Relaxed crystal structures

PrCo2Si2 (I4/mmm), relaxed in PBE:
{"group": "I4/mmm", "cell": {"a": 3.948, "c": 10.102}, "sites": [["Pr", "2a", 0, 0, 0], ["Co", "4d", 0, 0.5, 0.25], ["Si", "4e", 0, 0, 0.3652]]}

PrAl2Si2 (P-3m1), relaxed in PBE:
{"group": "P-3m1", "cell": {"a": 4.244, "c": 6.875}, "sites": [["Pr", "1a", 0, 0, 0], ["Al", "2d", "1/3", "2/3", 0.6401], ["Si", "2d", "1/3", "2/3", 0.271]]}

PrFe2Si2 (I4/mmm), relaxed in PBE:
{"group": "I4/mmm", "cell": {"a": 4.028, "c": 9.856}, "sites": [["Pr", "2a", 0, 0, 0], ["Fe", "4d", 0, 0.5, 0.25], ["Si", "4e", 0, 0, 0.3582]]}

PrBe2Si2 (I4/mmm), relaxed in PBE:
{"group": "I4/mmm", "cell": {"a": 3.99, "c": 9.923}, "sites": [["Pr", "2a", 0, 0, 0], ["Be", "4d", 0, 0.5, 0.25], ["Si", "4e", 0, 0, 0.373]]}

CaBe2Si2 (I4/mmm), no spin, relaxed in PBE:
{"group": "I4/mmm", "cell": {"a": 3.955, "c": 9.636}, "sites": [["Ca", "2a", 0, 0, 0], ["Be", "4d", 0, 0.5, 0.25], ["Si", "4e", 0, 0, 0.3757]]}

PrCoSi3 (I4mm), relaxed in PBE:
{"group": "I4mm", "cell": {"a": 4.158, "c": 9.633}, "sites": [["Pr", "2a", 0, 0, 0], ["Co", "2a", 0, 0, 0.657], ["Si", "2a", 0, 0, 0.4209], ["Si", "4b", 0, 0.5, 0.2558]]}

PrBeSi (P63/mmc), relaxed in PBE:
{"group": "P6_3/mmc", "cell": {"a": 3.973, "c": 8.594}, "sites": [["Pr", "2a", 0, 0, 0], ["Be", "2c", "1/3", "2/3", 0.25], ["Si", "2d", "1/3", "2/3", 0.75]]}

PrSiB3 (P4/mbm), relaxed in PBE:
{"group": "P4/mbm", "cell": {"a": 7.877, "c": 4.23}, "sites": [["Pr", "4g", 0.3097, 0.8097, 0], ["B", "4e", 0, 0, 0.197], ["Si", "4h", 0.1033, 0.6033, 0.5], ["B", "8j", 0.1539, 0.0379, 0.5]]}

PrSiB3 (Cmmm), relaxed in PBE:
{"group": "Cmmm", "cell": {"a": 4.203, "b": 14.983, "c": 4.204}, "sites": [["Pr", "4i", 0, 0.3726, 0], ["B", "4h", 0.2994, 0, 0.5], ["B", "4k", 0, 0, 0.199], ["B", "4j", 0, 0.0839, 0.5], ["Si", "4j", 0, 0.2167, 0.5]]}

PrSi2 (I41/amd), relaxed in PBE:
{"group": "I4_1/amd", "origin": 1, "cell": {"a": 4.27, "c": 13.923}, "sites": [["Pr", "4a", 0, 0, 0], ["Si", "8e", 0, 0, 0.4152]]}

PrAlSi (I41md), no spin, relaxed in PBE:
{"group": "I4_1md", "cell": {"a": 4.256, "c": 14.646}, "sites": [["Pr", "4a", 0, 0, 0], ["Al", "4a", 0, 0, 0.4161], ["Si", "4a", 0, 0, 0.5823]]}

PrSiB3 (I41/amd), relaxed in PBE:
{"group": "I4_1/amd", "origin": 1, "cell": {"a": 4.202, "c": 29.995}, "sites": [["Pr", "8e", 0, 0, 0.4362], ["B", "16h", 0, 0.3, 0.0006], ["B", "8e", 0, 0, 0.042], ["Si", "8e", 0, 0, 0.1083]]}

PrSiB3 (Pmmm), no spin, relaxed in PBE:
{"group": "Pmmm", "cell": {"a": 4.184, "b": 4.189, "c": 15.146}, "sites": [["Pr", "1f", 0.5, 0.5, 0], ["Pr", "2t", 0.5, 0.5, 0.2654], ["Pr", "1g", 0, 0.5, 0.5], ["B", "2q", 0, 0, 0.0547], ["B", "2q", 0, 0, 0.2197], ["B", "4w", 0.2996, 0, 0.137], ["B", "4u", 0, 0.3002, 0.136], ["Si", "2q", 0, 0, 0.3515], ["Si", "2s", 0.5, 0, 0.4218]]}

PrSiB3 (I-4m2), no spin, relaxed in PBE:
{"group": "I-4m2", "cell": {"a": 4.19, "c": 30.227}, "sites": [["Pr", "2b", 0, 0, 0.5], ["Pr", "4e", 0, 0, 0.3678], ["Pr", "2d", 0, 0.5, 0.75], ["B", "4e", 0, 0, 0.0274], ["B", "4e", 0, 0, 0.1101], ["B", "8i", 0.3002, 0, 0.0682], ["B", "8i", 0.2998, 0, 0.9315], ["Si", "4e", 0, 0, 0.176], ["Si", "4f", 0, 0.5, 0.2113]]}

PrSiB3 (I-4m2), relaxed in PBE:
{"group": "I-4m2", "cell": {"a": 4.19, "c": 30.227}, "sites": [["Pr", "2b", 0, 0, 0.5], ["Pr", "4e", 0, 0, 0.3678], ["Pr", "2d", 0, 0.5, 0.75], ["B", "4e", 0, 0, 0.0274], ["B", "4e", 0, 0, 0.1101], ["B", "8i", 0.3002, 0, 0.0682], ["B", "8i", 0.2998, 0, 0.9315], ["Si", "4e", 0, 0, 0.176], ["Si", "4f", 0, 0.5, 0.2113]]}
